Relaxed point defects in Ir6B2Sn5 (P-62m)

Each is one defect in a periodic cell, named by the atoms that it adds and removes. Nearby atoms may have rearranged, and its site needn't be the most stable one. Unless it was free, the lattice is the bulk crystal's, which may come from another functional.

One interstitial H atom (B2HIr6Sn5), relaxed in LDA with the lattice free:
14
Lattice="0.2046 -0.0588 5.5556 3.3632 5.7029 0.0613 -3.4185 5.7346 -0.1841" pbc="T T T"
Sn -2 3.376 -0.106
B -3.368 5.703 -0.146
Ir -1.699 5.739 1.158
Ir 2.501 4.291 1.497
Ir 2.508 7.126 1.536
Sn -0.26 7.659 2.507
B -3.225 5.669 2.602
Sn 0.075 3.79 2.682
H 1.653 7.12 3.074
Ir -1.466 5.64 3.909
Ir -0.577 9.917 4.057
Ir -0.481 1.364 4.242
Sn 0.859 5.631 5.432
Sn -1.805 8.002 5.384
